Relaxed structures from a DFT study of Hf on Mo's site at the stacking fault on (110) in MoSi2 (I4/mmm)

They can include metastable forms and reference structures, such as a clean host or a free molecule. Learned potentials proposed many of the starting structures, and made any amorphous part.

A guest at one site (HfMo43Si88), relaxed in r2SCAN:
132
Lattice="9.035 0 0 4.4965 7.8366 0 -2.2587 0 24.8242" pbc="T T T"
Si 1.115 0.645 1.173
Si 5.633 0.646 1.173
Mo 3.383 1.959 1.171
Mo 7.9 1.959 1.17
Si 5.651 3.272 1.173
Si 10.168 3.272 1.173
Si 3.363 4.564 1.174
Si 7.881 4.564 1.173
Mo 5.631 5.877 1.17
Mo 10.149 5.877 1.171
Si 7.899 7.191 1.173
Si 12.417 7.191 1.173
Mo -0.001 0 3.431
Si 2.268 1.314 3.435
Si 6.786 1.314 3.436
Si 4.498 2.604 3.435
Si 9.015 2.604 3.436
Mo 2.248 3.919 3.434
Mo 6.767 3.918 3.431
Si 4.518 5.232 3.435
Si 9.034 5.231 3.435
Si 6.745 6.522 3.435
Si 11.263 6.523 3.435
Mo 9.014 7.836 3.434
Si 1.112 0.644 5.698
Si 5.63 0.644 5.702
Mo 3.383 1.959 5.692
Mo 7.9 1.959 5.694
Si 5.654 3.274 5.698
Si 10.172 3.273 5.702
Si 3.364 4.563 5.694
Si 7.882 4.564 5.698
Mo 5.631 5.877 5.695
Mo 10.149 5.877 5.699
Si 7.899 7.191 5.694
Si 12.416 7.19 5.698
Si 2.248 1.301 7.947
Si 4.519 2.617 7.947
Mo 6.78 3.931 7.948
Mo 4.483 7.823 7.948
Mo 4.524 0.007 7.969
Si 6.795 1.314 7.957
Si 9.007 2.604 7.957
Mo 2.242 3.911 7.969
Si 4.52 5.227 7.96
Si 9.035 5.23 7.96
Si 6.743 6.527 7.96
Si 11.264 6.524 7.961
Si 1.135 0.622 10.207
Si 5.711 0.608 10.213
Hf 3.383 1.959 10.247
Mo 7.901 1.959 10.221
Si 1.055 3.311 10.212
Si 5.631 3.296 10.205
Si 3.399 4.578 10.229
Si 7.898 4.575 10.214
Mo 5.632 5.878 10.218
Mo 10.149 5.878 10.212
Si 3.365 7.18 10.214
Si 7.864 7.176 10.229
Si 7.924 0.642 12.431
Mo 1.119 1.964 12.427
Mo 5.646 1.955 12.426
Si 7.876 3.278 12.43
Si 5.654 4.561 12.434
Si 10.158 4.577 12.442
Si 5.607 7.195 12.434
Si 10.139 7.179 12.442
Si 3.416 0.59 12.456
Si 3.35 3.329 12.455
Mo 3.368 5.905 12.46
Mo 7.893 5.851 12.46
Mo 2.257 0.005 14.675
Mo 6.777 0.004 14.69
Si 0.005 1.317 14.685
Si 4.537 1.311 14.681
Si 2.229 2.609 14.681
Si 6.76 2.603 14.684
Mo 4.508 3.915 14.675
Mo 9.023 3.916 14.689
Si 2.258 5.233 14.692
Si 6.776 5.226 14.69
Si 4.485 6.53 14.69
Si 9.004 6.523 14.693
Si -1.146 0.645 16.948
Si 3.371 0.646 16.945
Mo 1.126 1.956 16.946
Mo 5.64 1.963 16.946
Si 3.394 3.273 16.945
Si 7.911 3.274 16.948
Mo 3.374 5.875 16.947
Mo 7.888 5.88 16.947
Si 1.102 4.562 16.951
Si 5.62 4.563 16.952
Si 5.641 7.192 16.953
Si 10.159 7.193 16.951
Mo 2.259 0 19.21
Mo 6.776 0 19.209
Si 0.01 1.314 19.209
Si 4.527 1.314 19.21
Si 2.239 2.604 19.21
Si 6.755 2.604 19.21
Mo 4.506 3.918 19.211
Mo 9.024 3.918 19.209
Si 2.258 5.232 19.211
Si 6.775 5.232 19.212
Si 4.486 6.523 19.212
Si 9.004 6.523 19.211
Si -1.144 0.646 21.473
Si 3.374 0.646 21.473
Mo 1.124 1.959 21.471
Mo 5.642 1.959 21.472
Si 3.392 3.273 21.473
Si 7.909 3.272 21.473
Si 1.104 4.564 21.473
Si 5.621 4.564 21.473
Mo 3.372 5.878 21.472
Mo 7.89 5.877 21.471
Si 5.64 7.191 21.473
Si 10.158 7.191 21.473
Mo 2.259 0 23.733
Mo 6.776 0 23.733
Si 0.009 1.313 23.735
Si 4.527 1.313 23.735
Si 2.239 2.604 23.735
Si 6.756 2.604 23.735
Mo 4.507 3.918 23.733
Mo 9.024 3.918 23.733
Si 2.258 5.232 23.735
Si 6.775 5.232 23.735
Si 4.487 6.523 23.735
Si 9.004 6.523 23.735

A guest at one site (HfMo43Si88), relaxed in r2SCAN:
132
Lattice="9.035 0 0 4.4965 7.8366 0 -2.2587 0 24.8242" pbc="T T T"
Si 1.116 0.646 1.169
Si 5.632 0.645 1.172
Mo 3.384 1.96 1.165
Mo 7.9 1.959 1.166
Si 5.651 3.272 1.171
Si 10.169 3.272 1.172
Si 3.363 4.564 1.172
Si 7.881 4.564 1.171
Mo 5.631 5.877 1.166
Mo 10.148 5.877 1.165
Si 7.899 7.191 1.172
Si 12.415 7.19 1.169
Mo 0 0 3.42
Mo 4.518 0 3.426
Si 2.269 1.314 3.435
Si 6.784 1.313 3.435
Si 4.499 2.606 3.437
Si 9.016 2.606 3.433
Mo 2.248 3.918 3.426
Mo 6.766 3.918 3.43
Si 4.515 5.231 3.433
Si 9.033 5.231 3.436
Si 6.747 6.523 3.435
Si 11.263 6.523 3.436
Si 5.627 0.646 5.701
Si 1.126 0.654 5.673
Mo 3.392 1.967 5.687
Mo 7.894 1.967 5.688
Si 5.648 3.273 5.699
Si 10.17 3.274 5.7
Si 3.362 4.562 5.7
Si 7.884 4.564 5.699
Mo 5.638 5.87 5.688
Mo 10.139 5.87 5.687
Si 7.904 7.191 5.701
Si 12.406 7.183 5.673
Hf 0 0 7.997
Mo 4.517 0 7.976
Si 2.273 1.316 7.962
Si 6.751 1.328 7.965
Si 4.488 2.606 7.967
Si 9.018 2.634 7.967
Mo 2.248 3.918 7.977
Mo 6.766 3.918 7.98
Si 4.514 5.202 7.966
Si 9.043 5.23 7.966
Si 6.781 6.508 7.965
Si 11.258 6.521 7.963
Si 1.177 0.653 10.245
Si 5.654 0.652 10.223
Mo 3.398 1.965 10.243
Mo 7.894 1.973 10.242
Si 1.102 3.276 10.218
Si 5.618 3.272 10.22
Si 3.394 4.562 10.218
Si 7.914 4.565 10.221
Mo 5.637 5.865 10.242
Mo 10.134 5.872 10.243
Si 3.319 7.185 10.244
Si 7.878 7.185 10.223
Si 3.408 0.641 12.438
Si 7.916 0.649 12.436
Mo 1.123 1.961 12.438
Si 3.362 3.277 12.436
Si 7.873 3.281 12.435
Si 5.659 4.556 12.435
Si 10.169 4.56 12.436
Mo 3.373 5.877 12.439
Si 5.615 7.189 12.435
Si 10.122 7.196 12.438
Mo 5.641 1.958 12.452
Mo 7.89 5.879 12.452
Mo 2.258 0.001 14.681
Mo 6.777 0 14.68
Si 0.013 1.311 14.684
Si 4.529 1.312 14.686
Si 2.237 2.606 14.684
Si 6.754 2.607 14.686
Mo 4.506 3.921 14.677
Mo 9.026 3.917 14.678
Si 2.259 5.232 14.685
Si 6.778 5.23 14.686
Si 4.483 6.527 14.684
Si 9.002 6.526 14.686
Si -1.146 0.644 16.946
Si 3.371 0.644 16.946
Mo 1.124 1.96 16.944
Mo 5.641 1.96 16.943
Si 3.394 3.274 16.946
Si 7.912 3.274 16.946
Si 1.102 4.563 16.946
Si 5.619 4.563 16.946
Mo 3.373 5.877 16.944
Mo 7.89 5.877 16.944
Si 5.642 7.192 16.946
Si 10.16 7.192 16.946
Mo 2.259 0 19.206
Mo 6.776 0 19.205
Si 0.01 1.314 19.208
Si 4.528 1.314 19.208
Si 2.238 2.604 19.208
Si 6.756 2.604 19.208
Mo 4.507 3.918 19.206
Mo 9.024 3.918 19.207
Si 2.258 5.232 19.208
Si 6.776 5.232 19.208
Si 4.486 6.522 19.208
Si 9.004 6.522 19.208
Si -1.144 0.645 21.47
Si 3.374 0.645 21.47
Mo 1.124 1.959 21.467
Mo 5.642 1.959 21.467
Si 3.392 3.272 21.471
Si 7.91 3.272 21.47
Si 1.104 4.564 21.47
Si 5.622 4.564 21.471
Mo 3.373 5.877 21.467
Mo 7.89 5.877 21.468
Si 5.641 7.191 21.47
Si 10.158 7.191 21.471
Mo 2.259 0 23.728
Mo 6.776 0 23.728
Si 0.01 1.313 23.733
Si 4.527 1.313 23.733
Si 2.239 2.604 23.733
Si 6.756 2.605 23.733
Mo 4.507 3.918 23.729
Mo 9.025 3.918 23.728
Si 2.258 5.231 23.733
Si 6.775 5.231 23.733
Si 4.487 6.523 23.733
Si 9.004 6.523 23.733

A guest at one site (HfMo43Si88), relaxed in r2SCAN:
132
Lattice="9.035 0 0 4.4965 7.8366 0 -2.2587 0 24.8242" pbc="T T T"
Si 1.115 0.646 1.171
Si 5.633 0.646 1.17
Mo 3.383 1.959 1.152
Mo 7.9 1.959 1.159
Si 5.651 3.273 1.171
Si 10.167 3.272 1.17
Si 3.364 4.565 1.17
Si 7.882 4.565 1.171
Mo 5.631 5.877 1.159
Mo 10.149 5.877 1.161
Si 7.898 7.19 1.17
Si 12.415 7.19 1.171
Si 2.255 1.305 3.41
Si 6.788 1.313 3.436
Si 4.51 2.613 3.41
Si 9.013 2.605 3.436
Mo 2.241 3.931 3.419
Mo 6.775 3.924 3.419
Si 4.518 5.234 3.436
Si 9.031 5.23 3.436
Si 6.745 6.521 3.436
Si 11.266 6.524 3.436
Mo 4.487 7.831 3.419
Mo 9.021 7.823 3.419
Si 1.112 0.645 5.703
Si 5.661 0.629 5.703
Hf 3.383 1.959 5.71
Mo 7.9 1.959 5.709
Si 5.654 3.273 5.704
Si 10.14 3.289 5.703
Si 3.363 4.596 5.703
Si 7.873 4.56 5.704
Mo 5.631 5.877 5.711
Mo 10.149 5.877 5.712
Si 7.899 7.158 5.703
Si 12.424 7.195 5.704
Si 2.258 1.302 7.997
Si 6.792 1.31 7.971
Si 4.508 2.616 7.997
Si 9.009 2.608 7.971
Mo 2.242 3.928 8.009
Mo 6.776 3.924 8.003
Si 4.52 5.232 7.971
Si 9.033 5.23 7.971
Si 6.742 6.522 7.971
Si 11.265 6.524 7.971
Mo 4.486 7.83 8.003
Mo 9.02 7.826 8.009
Si 1.145 0.646 10.222
Si 5.67 0.646 10.221
Mo 3.383 1.959 10.247
Mo 7.901 1.959 10.237
Si 1.096 3.272 10.221
Si 5.62 3.272 10.221
Si 3.4 4.565 10.222
Si 7.913 4.566 10.221
Mo 5.632 5.878 10.239
Mo 10.148 5.877 10.235
Si 3.349 7.189 10.22
Si 7.862 7.19 10.222
Si 3.405 0.644 12.436
Si 7.922 0.644 12.435
Mo 1.124 1.96 12.44
Mo 5.642 1.958 12.44
Si 3.361 3.274 12.436
Si 7.878 3.274 12.435
Si 5.652 4.562 12.437
Si 10.17 4.563 12.434
Mo 3.371 5.878 12.439
Mo 7.891 5.877 12.44
Si 5.609 7.193 12.436
Si 10.127 7.192 12.434
Mo 2.259 0 14.675
Mo 6.777 0 14.675
Si 0.012 1.312 14.683
Si 4.53 1.312 14.683
Si 2.236 2.607 14.683
Si 6.754 2.607 14.683
Mo 4.507 3.919 14.676
Mo 9.024 3.919 14.675
Si 2.26 5.23 14.683
Si 6.778 5.23 14.684
Si 4.484 6.525 14.683
Si 9.002 6.525 14.683
Si -1.146 0.644 16.944
Si 3.371 0.644 16.945
Mo 1.124 1.959 16.939
Mo 5.642 1.959 16.94
Si 3.394 3.274 16.944
Si 7.912 3.274 16.944
Si 1.102 4.563 16.944
Si 5.62 4.563 16.944
Mo 3.372 5.877 16.94
Mo 7.89 5.878 16.939
Si 5.642 7.192 16.944
Si 10.16 7.192 16.944
Mo 2.259 0 19.201
Mo 6.776 0 19.202
Si 0.01 1.314 19.206
Si 4.528 1.314 19.206
Si 2.238 2.604 19.206
Si 6.756 2.605 19.206
Mo 4.507 3.918 19.202
Mo 9.024 3.918 19.201
Si 2.258 5.232 19.206
Si 6.776 5.232 19.206
Si 4.486 6.523 19.206
Si 9.004 6.523 19.206
Si -1.144 0.646 21.468
Si 3.374 0.646 21.468
Mo 1.124 1.959 21.462
Mo 5.642 1.959 21.462
Si 3.392 3.273 21.468
Si 7.91 3.273 21.469
Si 1.104 4.564 21.468
Si 5.622 4.564 21.469
Mo 3.372 5.877 21.462
Mo 7.89 5.878 21.462
Si 5.64 7.191 21.469
Si 10.158 7.191 21.468
Mo 2.259 0 23.723
Mo 6.775 -0.001 23.723
Si 0.008 1.313 23.729
Si 4.527 1.314 23.732
Si 2.24 2.605 23.729
Si 6.756 2.605 23.732
Mo 4.508 3.919 23.723
Mo 9.024 3.918 23.723
Si 2.258 5.232 23.731
Si 6.775 5.232 23.731
Si 4.487 6.523 23.731
Si 9.005 6.523 23.731

A guest at one site (HfMo43Si88), relaxed in r2SCAN:
132
Lattice="9.035 0 0 4.4965 7.8366 0 -2.2587 0 24.8242" pbc="T T T"
Si 1.114 0.645 1.176
Si 5.661 0.63 1.176
Hf 3.383 1.959 1.177
Mo 7.901 1.959 1.177
Si 5.652 3.273 1.176
Si 10.14 3.288 1.176
Si 3.364 4.596 1.176
Si 7.876 4.561 1.176
Mo 5.631 5.877 1.177
Mo 10.149 5.877 1.177
Si 7.899 7.158 1.175
Si 12.422 7.193 1.176
Si 6.789 1.312 3.444
Si 9.013 2.605 3.444
Si 4.517 5.234 3.444
Si 9.032 5.23 3.444
Si 6.745 6.52 3.445
Si 11.266 6.524 3.444
Si 2.257 1.306 3.474
Si 4.51 2.611 3.474
Mo 2.241 3.931 3.47
Mo 6.775 3.923 3.466
Mo 4.488 7.831 3.466
Mo 9.022 7.823 3.47
Si 1.113 0.644 5.71
Si 5.632 0.645 5.71
Mo 3.383 1.959 5.736
Mo 7.901 1.959 5.728
Si 5.654 3.274 5.71
Si 10.17 3.273 5.71
Si 3.362 4.563 5.71
Si 7.88 4.563 5.709
Mo 5.631 5.877 5.728
Mo 10.149 5.877 5.726
Si 7.9 7.191 5.71
Si 12.417 7.191 5.709
Mo 4.517 -0.001 7.992
Si 2.27 1.311 7.975
Si 6.788 1.311 7.972
Si 4.496 2.607 7.975
Si 9.013 2.606 7.972
Mo 2.248 3.918 7.992
Mo 6.767 3.918 7.992
Si 4.519 5.229 7.972
Si 9.036 5.23 7.972
Si 6.743 6.525 7.972
Si 11.261 6.525 7.972
Mo 4.495 7.836 7.992
Si 1.146 0.646 10.22
Si 5.664 0.646 10.22
Mo 3.383 1.959 10.227
Mo 7.9 1.959 10.227
Si 1.102 3.272 10.219
Si 5.62 3.272 10.22
Si 3.394 4.565 10.22
Si 7.912 4.565 10.219
Mo 5.631 5.878 10.227
Mo 10.149 5.878 10.227
Si 3.35 7.19 10.219
Si 7.867 7.191 10.219
Si 3.404 0.646 12.433
Si 7.922 0.646 12.432
Mo 1.124 1.959 12.43
Mo 5.641 1.959 12.431
Si 3.361 3.273 12.432
Si 7.879 3.273 12.432
Si 5.653 4.564 12.432
Si 10.17 4.564 12.432
Mo 3.372 5.878 12.431
Mo 7.89 5.878 12.43
Si 5.609 7.191 12.432
Si 10.126 7.191 12.432
Mo 2.259 0.001 14.666
Mo 6.776 0.001 14.666
Si 0.012 1.312 14.679
Si 4.529 1.312 14.679
Si 2.236 2.607 14.679
Si 6.753 2.607 14.679
Mo 4.507 3.919 14.666
Mo 9.024 3.919 14.666
Si 2.26 5.23 14.679
Si 6.778 5.231 14.68
Si 4.484 6.526 14.679
Si 9.001 6.525 14.679
Si -1.147 0.645 16.94
Si 3.371 0.645 16.94
Mo 1.124 1.96 16.929
Mo 5.641 1.96 16.93
Si 3.394 3.274 16.94
Si 7.912 3.275 16.94
Si 1.102 4.563 16.94
Si 5.62 4.563 16.94
Mo 3.372 5.878 16.93
Mo 7.89 5.878 16.93
Si 5.642 7.193 16.94
Si 10.159 7.193 16.94
Mo 2.259 0 19.192
Mo 6.775 0 19.191
Si 0.009 1.314 19.199
Si 4.527 1.315 19.202
Si 2.239 2.605 19.2
Si 6.756 2.605 19.202
Mo 4.508 3.919 19.191
Mo 9.024 3.919 19.192
Si 2.258 5.232 19.202
Si 6.776 5.233 19.202
Si 4.486 6.523 19.202
Si 9.004 6.523 19.202
Mo 1.124 1.959 21.444
Si -1.144 0.646 21.465
Si 3.375 0.646 21.465
Mo 5.642 1.959 21.451
Si 3.393 3.273 21.465
Si 7.909 3.272 21.464
Si 1.105 4.565 21.465
Si 5.624 4.565 21.466
Mo 3.372 5.878 21.451
Mo 7.89 5.877 21.453
Si 5.64 7.19 21.465
Si 10.156 7.19 21.466
Si -0.003 1.306 23.702
Si 4.529 1.312 23.731
Si 2.251 2.612 23.702
Si 6.754 2.606 23.731
Mo 4.516 3.923 23.712
Mo 9.017 3.931 23.709
Si 2.258 5.234 23.731
Si 6.773 5.23 23.732
Si 4.487 6.521 23.731
Si 9.007 6.525 23.732
Mo 6.763 7.824 23.709
Mo 11.264 7.831 23.712

A guest at one site (HfMo43Si88), relaxed in r2SCAN:
132
Lattice="9.035 0 0 4.4965 7.8366 0 -2.2587 0 24.8242" pbc="T T T"
Si 1.113 0.646 1.18
Si 5.645 0.653 1.21
Mo 3.376 1.971 1.204
Mo 7.909 1.964 1.2
Si 5.651 3.274 1.18
Si 10.166 3.271 1.179
Si 3.366 4.565 1.179
Si 7.881 4.561 1.181
Mo 5.622 5.872 1.2
Mo 10.156 5.864 1.204
Si 7.887 7.183 1.21
Si 12.419 7.189 1.181
Si 2.268 1.313 3.447
Si 6.787 1.313 3.446
Si 4.498 2.604 3.447
Si 9.016 2.605 3.446
Si 4.516 5.23 3.446
Si 9.034 5.231 3.447
Si 6.745 6.522 3.446
Si 11.264 6.522 3.447
Mo 0 -0.001 3.461
Mo 4.518 -0.001 3.469
Mo 2.249 3.918 3.459
Mo 6.766 3.918 3.461
Si 1.114 0.644 5.709
Si 5.632 0.644 5.711
Mo 3.383 1.959 5.722
Mo 7.902 1.959 5.723
Si 5.653 3.273 5.709
Si 10.171 3.273 5.709
Si 3.361 4.562 5.709
Si 7.879 4.563 5.709
Mo 5.63 5.876 5.723
Mo 10.149 5.877 5.722
Si 7.901 7.191 5.711
Si 12.419 7.192 5.709
Mo 0 -0.001 7.986
Mo 4.517 -0.001 7.987
Si 2.271 1.311 7.97
Si 6.789 1.311 7.97
Si 4.495 2.606 7.97
Si 9.013 2.607 7.97
Mo 2.248 3.918 7.986
Mo 6.766 3.918 7.986
Si 4.519 5.229 7.97
Si 9.037 5.23 7.97
Si 6.743 6.524 7.97
Si 11.261 6.525 7.97
Si 1.146 0.646 10.217
Si 5.663 0.646 10.218
Mo 3.383 1.959 10.222
Mo 7.901 1.959 10.221
Si 1.103 3.272 10.217
Si 5.62 3.272 10.217
Si 3.394 4.564 10.217
Si 7.912 4.564 10.217
Mo 5.631 5.877 10.221
Mo 10.149 5.877 10.222
Si 3.35 7.19 10.217
Si 7.868 7.191 10.217
Si 3.405 0.646 12.43
Si 7.922 0.646 12.43
Mo 1.124 1.959 12.425
Mo 5.641 1.959 12.426
Si 3.361 3.272 12.43
Si 7.879 3.272 12.43
Si 5.653 4.564 12.43
Si 10.17 4.564 12.43
Mo 3.372 5.877 12.426
Mo 7.89 5.877 12.425
Si 5.609 7.191 12.429
Si 10.126 7.19 12.43
Mo 2.259 0.001 14.66
Mo 6.776 0.001 14.661
Si 0.012 1.312 14.677
Si 4.529 1.312 14.677
Si 2.236 2.607 14.677
Si 6.754 2.607 14.677
Mo 4.507 3.919 14.661
Mo 9.024 3.919 14.661
Si 2.26 5.23 14.677
Si 6.778 5.23 14.677
Si 4.484 6.525 14.677
Si 9.002 6.525 14.677
Si -1.146 0.645 16.939
Si 3.372 0.646 16.936
Mo 1.124 1.96 16.925
Mo 5.642 1.96 16.924
Si 3.394 3.274 16.939
Si 7.911 3.275 16.938
Si 1.102 4.563 16.938
Si 5.619 4.564 16.939
Mo 3.371 5.877 16.924
Mo 7.89 5.878 16.925
Si 5.641 7.192 16.936
Si 10.159 7.193 16.939
Mo 2.258 0.001 19.178
Mo 6.776 0.001 19.186
Si 0.009 1.314 19.2
Si 4.528 1.315 19.201
Si 2.239 2.606 19.2
Si 6.757 2.606 19.202
Mo 4.507 3.919 19.186
Mo 9.024 3.919 19.188
Si 2.256 5.232 19.201
Si 6.775 5.232 19.2
Si 4.486 6.523 19.201
Si 9.004 6.524 19.201
Si 3.386 0.653 21.437
Mo 1.117 1.972 21.443
Mo 5.65 1.965 21.447
Mo 3.363 5.873 21.447
Mo 7.897 5.865 21.443
Si 5.628 7.184 21.437
Si -1.146 0.647 21.467
Si 3.392 3.275 21.467
Si 7.907 3.272 21.468
Si 1.107 4.566 21.468
Si 5.622 4.562 21.467
Si 10.16 7.19 21.467
Hf 2.259 0 23.736
Mo 6.776 0 23.736
Si -0.019 1.329 23.736
Si 4.528 1.314 23.736
Si 2.239 2.637 23.736
Si 6.751 2.602 23.736
Mo 4.507 3.918 23.736
Mo 9.024 3.918 23.736
Si 2.262 5.235 23.736
Si 6.775 5.199 23.736
Si 4.486 6.522 23.736
Si 9.033 6.507 23.735
